Relaxed structures from a DFT study of hexafluoroacetylacetone (enol) adsorbed on TiN(111), with a full layer of O in the places of the next N, and H on one O in three

They can include metastable forms and reference structures, such as a clean host or a free molecule. Learned potentials proposed many of the starting structures, and made any amorphous part.

A slab (C5F6H6N36O26Ti48), relaxed in r2SCAN+rVV10 with the first 48 atoms held:
127
Lattice="10.3475 0 0 -5.1737 8.9612 0 0 0 31" pbc="T T F"
O 1.725 0 5
O 6.898 0 5
O -0.862 1.494 5
O 4.311 1.494 5
O 1.725 2.987 5
O 6.898 2.987 5
O -0.862 4.481 5
O 4.311 4.481 5
O -3.449 5.974 5
O 1.725 5.974 5
O -0.862 7.468 5
O 4.311 7.468 5
Ti 3.449 0 5.95
Ti 8.623 0 5.95
Ti 0.862 1.494 5.95
Ti 6.036 1.494 5.95
Ti -1.725 2.987 5.95
Ti 3.449 2.987 5.95
Ti 0.862 4.481 5.95
Ti 6.036 4.481 5.95
Ti -1.725 5.974 5.95
Ti 3.449 5.974 5.95
Ti -4.311 7.468 5.95
Ti 0.862 7.468 5.95
N 0 0 7.17
N 5.174 0 7.17
N 2.587 1.494 7.17
N 7.761 1.494 7.17
N 0 2.987 7.17
N 5.174 2.987 7.17
N -2.587 4.481 7.17
N 2.587 4.481 7.17
N 0 5.974 7.17
N 5.174 5.974 7.17
N -2.587 7.468 7.17
N 2.587 7.468 7.17
Ti 1.725 0 8.389
Ti 6.898 0 8.389
Ti -0.862 1.494 8.389
Ti 4.311 1.494 8.389
Ti 1.725 2.987 8.389
Ti 6.898 2.987 8.389
Ti -0.862 4.481 8.389
Ti 4.311 4.481 8.389
Ti -3.449 5.974 8.389
Ti 1.725 5.974 8.389
Ti -0.862 7.468 8.389
Ti 4.311 7.468 8.389
N 0.864 1.488 9.619
N 6.034 1.504 9.617
N -1.71 2.973 9.602
N 3.465 3.004 9.603
N 0.864 4.475 9.617
N 6.036 4.486 9.619
N -1.73 5.979 9.614
N 3.451 5.981 9.62
N -4.304 7.467 9.612
N 0.847 7.467 9.597
N -1.733 8.957 9.611
N 3.452 8.954 9.615
Ti 2.615 1.529 10.793
Ti 7.774 1.482 10.835
Ti -2.557 4.442 10.798
Ti 2.605 4.49 10.846
Ti -0.01 5.973 10.829
Ti 2.533 7.474 10.812
Ti -0.008 8.96 10.828
Ti 0.006 2.97 10.857
Ti 5.179 3.017 10.865
Ti 5.19 6.022 10.885
Ti -2.627 7.473 10.895
Ti 5.193 8.915 10.872
N 1.752 0.02 12.037
N -3.42 5.951 12.038
N 4.25 7.467 12.023
N -0.861 1.502 12.057
N 4.312 1.509 12.066
N 1.72 2.99 12.067
N 6.892 2.993 12.075
N -0.856 4.466 12.071
N 4.323 4.478 12.074
N 1.726 5.985 12.068
N -0.87 7.468 12.052
N 1.724 8.949 12.058
Ti 8.672 0.027 13.19
Ti 3.451 0.062 13.209
Ti 0.913 1.415 13.186
Ti 6.075 4.6 13.227
Ti -1.718 5.92 13.204
Ti 3.522 5.951 13.219
Ti 6.077 1.418 13.26
Ti 3.358 2.988 13.283
Ti 8.534 2.998 13.291
Ti 0.894 4.559 13.285
Ti 0.783 7.474 13.255
O 7.761 1.479 14.236
O 2.583 4.484 14.244
O 10.309 0.055 14.336
O 2.584 1.483 14.261
O -2.586 4.492 14.251
O -0.008 5.98 14.252
O -0.011 8.955 14.25
O 0.002 2.969 14.36
O 5.18 2.987 14.369
O 5.149 5.933 14.374
O 2.588 7.473 14.379
O -2.455 7.455 14.546
Ti 5.905 7.528 15.034
H 0.042 2.791 15.321
H 5.219 3.016 15.333
H 2.591 7.504 15.345
H -1.915 7.474 15.353
F 8.343 2.972 16.718
O -3.843 8.09 16.742
H 0.977 0.985 16.776
O 0.272 1.657 16.879
C 5.21 7.647 16.979
F 6.034 5.453 17.13
C 9.491 0.989 17.247
C 4.18 8.618 17.331
F 7.189 1.356 17.605
C 8.394 1.948 17.599
F 3.917 5.773 17.557
C 5.146 6.321 17.679
H 3.229 8.236 17.683
F 8.579 2.5 18.811
F 5.426 6.372 18.992

A slab (C5F6H6N36O26Ti48), relaxed in r2SCAN+rVV10 with the first 48 atoms held:
127
Lattice="10.3475 0 0 -5.1737 8.9612 0 0 0 31" pbc="T T F"
O 1.725 0 5
O 6.898 0 5
O -0.862 1.494 5
O 4.311 1.494 5
O 1.725 2.987 5
O 6.898 2.987 5
O -0.862 4.481 5
O 4.311 4.481 5
O -3.449 5.974 5
O 1.725 5.974 5
O -0.862 7.468 5
O 4.311 7.468 5
Ti 3.449 0 5.95
Ti 8.623 0 5.95
Ti 0.862 1.494 5.95
Ti 6.036 1.494 5.95
Ti -1.725 2.987 5.95
Ti 3.449 2.987 5.95
Ti 0.862 4.481 5.95
Ti 6.036 4.481 5.95
Ti -1.725 5.974 5.95
Ti 3.449 5.974 5.95
Ti -4.311 7.468 5.95
Ti 0.862 7.468 5.95
N 0 0 7.17
N 5.174 0 7.17
N 2.587 1.494 7.17
N 7.761 1.494 7.17
N 0 2.987 7.17
N 5.174 2.987 7.17
N -2.587 4.481 7.17
N 2.587 4.481 7.17
N 0 5.974 7.17
N 5.174 5.974 7.17
N -2.587 7.468 7.17
N 2.587 7.468 7.17
Ti 1.725 0 8.389
Ti 6.898 0 8.389
Ti -0.862 1.494 8.389
Ti 4.311 1.494 8.389
Ti 1.725 2.987 8.389
Ti 6.898 2.987 8.389
Ti -0.862 4.481 8.389
Ti 4.311 4.481 8.389
Ti -3.449 5.974 8.389
Ti 1.725 5.974 8.389
Ti -0.862 7.468 8.389
Ti 4.311 7.468 8.389
N 0.862 1.502 9.617
N 6.036 1.488 9.621
N -1.711 3.004 9.602
N 3.465 2.97 9.602
N 0.862 4.486 9.617
N 6.036 4.473 9.617
N -1.722 5.982 9.619
N 3.444 5.98 9.613
N 0.869 7.469 9.612
N 6.021 7.469 9.597
N -1.722 8.954 9.617
N 3.439 8.959 9.612
Ti 10.336 -0.001 10.824
Ti 2.602 1.482 10.843
Ti 7.787 1.533 10.796
Ti 2.617 4.442 10.791
Ti -2.571 4.492 10.841
Ti 5.166 5.975 10.83
Ti -2.641 7.471 10.814
Ti 0.005 3.013 10.861
Ti 5.18 2.966 10.863
Ti 0.017 6.023 10.88
Ti 2.546 7.471 10.894
Ti 0.018 8.916 10.88
N 6.924 0.025 12.04
N 1.754 5.947 12.029
N -0.922 7.469 12.026
N -0.859 1.509 12.068
N 4.321 1.498 12.068
N 1.718 2.985 12.067
N 6.891 2.986 12.075
N -0.856 4.476 12.064
N 4.314 4.469 12.067
N -3.447 5.988 12.064
N 4.301 7.469 12.051
N -3.447 8.95 12.067
Ti 3.522 0.026 13.214
Ti 8.62 0.062 13.205
Ti 6.08 1.393 13.218
Ti 0.909 4.573 13.202
Ti 3.448 5.918 13.2
Ti -1.66 5.95 13.201
Ti 0.898 1.418 13.276
Ti 3.358 2.994 13.274
Ti 8.532 2.989 13.288
Ti 6.072 4.566 13.27
Ti 5.953 7.473 13.252
O 2.588 1.477 14.227
O -2.586 4.49 14.248
O 7.766 1.487 14.255
O 2.587 4.485 14.252
O -0.007 5.921 14.347
O 5.156 5.981 14.255
O 5.158 8.95 14.251
O 5.15 0.053 14.387
O 0 2.997 14.362
O 5.169 2.987 14.37
O -2.583 7.467 14.389
O 2.667 7.479 14.518
Ti 0.682 7.458 15.113
H 5.156 2.96 15.336
H 0.037 3.143 15.324
H 3.235 7.477 15.303
H -2.625 7.482 15.352
F 1.872 2.513 16.698
H -0.334 5.273 16.832
O -0.081 7.205 16.801
O 0.148 4.432 16.939
F 6.43 0.601 17.118
C 1.277 7.222 17.084
C 1.43 4.746 17.267
F 3.554 3.713 17.373
C 1.956 5.977 17.382
C 2.231 3.507 17.532
F 3.128 8.549 17.602
H 3.001 6.038 17.661
C 1.779 8.471 17.731
F 2.052 3.043 18.782
F 1.504 8.597 19.039

A slab (C5F6H6N36O26Ti48), relaxed in r2SCAN+rVV10 with the first 48 atoms held:
127
Lattice="10.3475 0 0 -5.1737 8.9612 0 0 0 31" pbc="T T F"
O 1.725 0 5
O 6.898 0 5
O -0.862 1.494 5
O 4.311 1.494 5
O 1.725 2.987 5
O 6.898 2.987 5
O -0.862 4.481 5
O 4.311 4.481 5
O -3.449 5.974 5
O 1.725 5.974 5
O -0.862 7.468 5
O 4.311 7.468 5
Ti 3.449 0 5.95
Ti 8.623 0 5.95
Ti 0.862 1.494 5.95
Ti 6.036 1.494 5.95
Ti -1.725 2.987 5.95
Ti 3.449 2.987 5.95
Ti 0.862 4.481 5.95
Ti 6.036 4.481 5.95
Ti -1.725 5.974 5.95
Ti 3.449 5.974 5.95
Ti -4.311 7.468 5.95
Ti 0.862 7.468 5.95
N 0 0 7.17
N 5.174 0 7.17
N 2.587 1.494 7.17
N 7.761 1.494 7.17
N 0 2.987 7.17
N 5.174 2.987 7.17
N -2.587 4.481 7.17
N 2.587 4.481 7.17
N 0 5.974 7.17
N 5.174 5.974 7.17
N -2.587 7.468 7.17
N 2.587 7.468 7.17
Ti 1.725 0 8.389
Ti 6.898 0 8.389
Ti -0.862 1.494 8.389
Ti 4.311 1.494 8.389
Ti 1.725 2.987 8.389
Ti 6.898 2.987 8.389
Ti -0.862 4.481 8.389
Ti 4.311 4.481 8.389
Ti -3.449 5.974 8.389
Ti 1.725 5.974 8.389
Ti -0.862 7.468 8.389
Ti 4.311 7.468 8.389
N 0.859 1.498 9.614
N 6.035 1.497 9.616
N -1.722 2.988 9.617
N 3.454 2.989 9.614
N 0.859 4.478 9.613
N 6.035 4.478 9.614
N -1.726 5.977 9.617
N 3.448 5.979 9.616
N -4.307 7.468 9.616
N 0.867 7.468 9.617
N -1.725 8.957 9.612
N 3.446 8.958 9.614
Ti 10.345 0 10.836
Ti 2.585 1.492 10.827
Ti 7.759 1.492 10.842
Ti 2.585 4.481 10.834
Ti 7.759 4.481 10.842
Ti 0 5.974 10.841
Ti 5.174 5.975 10.841
Ti 0.001 8.959 10.838
Ti -0.001 2.989 10.852
Ti 5.177 2.99 10.854
Ti -2.584 7.47 10.854
Ti 2.589 7.469 10.858
N -0.859 1.502 12.067
N 4.32 1.5 12.059
N 1.71 2.989 12.06
N 6.884 2.988 12.074
N -0.856 4.471 12.072
N 4.321 4.473 12.066
N -3.445 5.98 12.073
N 1.73 5.983 12.07
N -0.873 7.465 12.069
N 4.299 7.469 12.072
N -3.444 8.949 12.062
N 1.73 8.951 12.075
Ti 3.488 0.065 13.243
Ti 0.904 1.429 13.239
Ti 3.381 2.986 13.229
Ti 8.667 0.069 13.262
Ti 6.075 1.433 13.265
Ti 8.545 2.987 13.254
Ti 6.075 4.544 13.277
Ti 0.903 4.552 13.259
Ti -1.685 5.909 13.261
Ti 3.487 5.904 13.253
Ti 0.783 7.473 13.257
Ti 5.96 7.465 13.254
O 0.008 0.006 14.267
O 5.161 0.002 14.276
O 2.586 1.493 14.251
O 7.762 1.488 14.27
O 2.585 4.462 14.265
O 7.761 4.478 14.27
O 0.001 5.97 14.27
O 5.171 5.973 14.264
O 0.004 2.982 14.381
O 5.163 2.985 14.372
O -2.587 7.472 14.377
O 2.589 7.461 14.391
H 4.999 2.936 15.337
H 0.024 2.961 15.345
H -2.58 7.562 15.341
H 2.598 7.441 15.355
H 3.537 0.818 16.63
O 3.984 2.405 16.737
O 2.827 0.126 16.808
F 3.85 5.073 16.804
F 5.784 7.721 16.837
F 1.689 4.973 17.014
C 2.895 2.911 17.08
F 9.759 0.532 17.233
C 1.754 0.799 17.161
C 1.711 2.159 17.303
C 2.854 4.414 17.387
C -4.603 8.878 17.502
H 0.805 2.639 17.645
F 2.967 4.591 18.721
F -4.597 8.588 18.817

A slab (C5F6H6N36O26Ti48), relaxed in rev-vdW-DF2 with the first 48 atoms held:
127
Lattice="10.362 0 0 -5.181 8.9737 0 0 0 31.0434" pbc="T T F"
O 1.727 0 5.007
O 6.908 0 5.007
O -0.863 1.496 5.007
O 4.317 1.496 5.007
O 1.727 2.991 5.007
O 6.908 2.991 5.007
O -0.863 4.487 5.007
O 4.317 4.487 5.007
O -3.454 5.982 5.007
O 1.727 5.982 5.007
O -0.863 7.479 5.007
O 4.317 7.479 5.007
Ti 3.454 0 5.958
Ti 8.635 0 5.958
Ti 0.863 1.496 5.958
Ti 6.045 1.496 5.958
Ti -1.727 2.991 5.958
Ti 3.454 2.991 5.958
Ti 0.863 4.487 5.958
Ti 6.045 4.487 5.958
Ti -1.727 5.982 5.958
Ti 3.454 5.982 5.958
Ti -4.317 7.479 5.958
Ti 0.863 7.479 5.958
N 0 0 7.18
N 5.181 0 7.18
N 2.591 1.496 7.18
N 7.772 1.496 7.18
N 0 2.991 7.18
N 5.181 2.991 7.18
N -2.591 4.487 7.18
N 2.591 4.487 7.18
N 0 5.982 7.18
N 5.181 5.982 7.18
N -2.591 7.479 7.18
N 2.591 7.479 7.18
Ti 1.727 0 8.401
Ti 6.908 0 8.401
Ti -0.863 1.496 8.401
Ti 4.317 1.496 8.401
Ti 1.727 2.991 8.401
Ti 6.908 2.991 8.401
Ti -0.863 4.487 8.401
Ti 4.317 4.487 8.401
Ti -3.454 5.982 8.401
Ti 1.727 5.982 8.401
Ti -0.863 7.479 8.401
Ti 4.317 7.479 8.401
N 0.865 1.491 9.632
N 6.043 1.506 9.63
N -1.712 2.978 9.615
N 3.469 3.009 9.617
N 0.865 4.481 9.63
N 6.044 4.492 9.633
N -1.732 5.987 9.627
N 3.456 5.989 9.633
N -4.31 7.478 9.626
N 0.849 7.478 9.61
N -1.735 8.97 9.624
N 3.457 8.967 9.629
Ti 5.175 0 10.843
Ti 2.617 1.53 10.809
Ti 7.784 1.487 10.849
Ti -2.562 4.45 10.814
Ti -0.008 5.982 10.844
Ti 2.54 7.483 10.827
Ti 0.006 2.977 10.872
Ti 5.186 3.019 10.88
Ti 2.607 4.496 10.861
Ti 5.196 6.028 10.896
Ti -2.627 7.482 10.906
Ti 5.199 8.93 10.883
N 4.262 7.477 12.04
N 1.753 0.016 12.055
N -0.861 1.503 12.071
N 4.319 1.51 12.08
N 1.722 2.994 12.082
N 6.901 2.998 12.09
N -0.856 4.473 12.086
N 4.329 4.485 12.09
N -3.427 5.964 12.056
N 1.73 5.993 12.084
N -0.872 7.478 12.066
N 1.727 8.961 12.072
Ti 8.682 0.026 13.205
Ti 3.458 0.064 13.224
Ti 0.915 1.42 13.204
Ti 6.086 4.605 13.246
Ti -1.72 5.926 13.221
Ti 3.526 5.961 13.238
Ti 6.086 1.421 13.278
Ti 3.366 2.993 13.298
Ti 8.55 2.999 13.305
Ti 0.896 4.563 13.304
Ti 0.784 7.483 13.27
O 2.587 1.486 14.284
O 7.773 1.481 14.263
O -2.588 4.498 14.276
O 2.588 4.49 14.273
O -0.007 5.989 14.279
O -0.01 8.968 14.277
O 10.322 0.053 14.362
O 0.003 2.97 14.389
O 5.187 2.991 14.396
O 5.157 5.945 14.401
O 2.59 7.486 14.403
O -2.456 7.466 14.576
Ti 5.918 7.541 15.071
H 0.043 2.782 15.361
H 5.223 3.017 15.37
H -1.903 7.484 15.386
H 2.587 7.523 15.379
H 0.977 0.988 16.824
F 8.31 2.974 16.835
O -3.834 8.119 16.782
O 0.26 1.665 16.932
C 5.237 7.654 17.042
F 6.095 5.455 17.198
C 9.499 0.984 17.322
C 4.197 8.616 17.403
F 7.184 1.315 17.722
C 8.392 1.929 17.705
F 3.967 5.761 17.672
C 5.203 6.329 17.759
H 3.252 8.219 17.776
F 8.59 2.468 18.934
F 5.513 6.401 19.077

A slab (C5F6H6N36O26Ti48), relaxed in vdW-DF2 with the first 48 atoms held:
127
Lattice="10.6041 0 0 -5.3021 9.1834 0 0 0 31.7688" pbc="T T F"
O 1.768 0 5.124
O 7.069 0 5.124
O -0.883 1.531 5.124
O 4.418 1.531 5.124
O 1.768 3.061 5.124
O 7.069 3.061 5.124
O -0.883 4.592 5.124
O 4.418 4.592 5.124
O -3.535 6.122 5.124
O 1.768 6.122 5.124
O -0.883 7.653 5.124
O 4.418 7.653 5.124
Ti 3.534 0 6.098
Ti 8.837 0 6.098
Ti 0.883 1.531 6.098
Ti 6.186 1.531 6.098
Ti -1.768 3.061 6.098
Ti 3.534 3.061 6.098
Ti 0.883 4.592 6.098
Ti 6.186 4.592 6.098
Ti -1.768 6.122 6.098
Ti 3.534 6.122 6.098
Ti -4.418 7.653 6.098
Ti 0.883 7.653 6.098
N 0 0 7.348
N 5.302 0 7.348
N 2.651 1.531 7.348
N 7.953 1.531 7.348
N 0 3.061 7.348
N 5.302 3.061 7.348
N -2.651 4.592 7.348
N 2.651 4.592 7.348
N 0 6.122 7.348
N 5.302 6.122 7.348
N -2.651 7.653 7.348
N 2.651 7.653 7.348
Ti 1.768 0 8.597
Ti 7.069 0 8.597
Ti -0.883 1.531 8.597
Ti 4.418 1.531 8.597
Ti 1.768 3.061 8.597
Ti 7.069 3.061 8.597
Ti -0.883 4.592 8.597
Ti 4.418 4.592 8.597
Ti -3.535 6.122 8.597
Ti 1.768 6.122 8.597
Ti -0.883 7.653 8.597
Ti 4.418 7.653 8.597
N -1.751 3.047 9.839
N 3.553 3.081 9.841
N -1.774 6.126 9.85
N -4.409 7.652 9.848
N 0.868 7.653 9.831
N -1.776 9.181 9.847
N 0.886 1.526 9.856
N 6.185 1.542 9.856
N 0.885 4.585 9.856
N 6.186 4.596 9.857
N 3.536 6.13 9.856
N 3.537 9.175 9.851
Ti 2.686 1.573 11.05
Ti 5.291 0 11.087
Ti 7.973 1.516 11.095
Ti 0.009 3.037 11.135
Ti 5.312 3.099 11.143
Ti -2.617 4.547 11.056
Ti 2.673 4.605 11.108
Ti -0.016 6.122 11.087
Ti 2.586 7.657 11.08
Ti 5.325 9.126 11.144
Ti 5.322 6.183 11.157
Ti -2.7 7.659 11.18
N 1.801 0.034 12.322
N -3.501 6.088 12.324
N -0.893 7.654 12.347
N 4.34 7.653 12.306
N -0.881 1.536 12.354
N 4.418 1.546 12.363
N 1.765 3.062 12.366
N 7.066 3.068 12.374
N -0.879 4.579 12.369
N 4.431 4.593 12.373
N 1.766 6.133 12.364
N 1.765 9.172 12.355
Ti 8.903 0.027 13.513
Ti 3.535 0.065 13.533
Ti 0.934 1.432 13.511
Ti -1.765 6.067 13.529
Ti 3.627 6.101 13.546
Ti 6.231 1.444 13.591
Ti 3.422 3.058 13.629
Ti 8.723 3.078 13.637
Ti 0.92 4.685 13.614
Ti 6.224 4.736 13.555
Ti 0.787 7.659 13.585
O 2.65 1.52 14.596
O 7.957 1.516 14.569
O -2.648 4.605 14.591
O 2.65 4.599 14.577
O -0.008 6.13 14.587
O -0.01 9.178 14.584
O 10.578 0.027 14.681
O 0.001 3.044 14.699
O 5.306 3.065 14.709
O 5.291 6.113 14.722
O 2.644 7.658 14.717
O -2.537 7.641 14.913
Ti 6.038 7.718 15.466
H 0.043 2.911 15.67
H 5.345 3.089 15.681
H -1.989 7.654 15.722
H 2.62 7.673 15.689
F 8.58 3.009 17.176
O -3.939 8.273 17.206
H 1.045 1.048 17.29
O 0.319 1.705 17.372
C 5.342 7.857 17.468
F 6.116 5.598 17.634
C 9.78 1.02 17.754
C 4.333 8.862 17.831
C 8.678 1.989 18.108
F 3.981 6.004 18.122
F 7.449 1.383 18.172
C 5.257 6.532 18.198
H 3.379 8.488 18.18
F 8.895 2.6 19.32
F 5.58 6.597 19.532
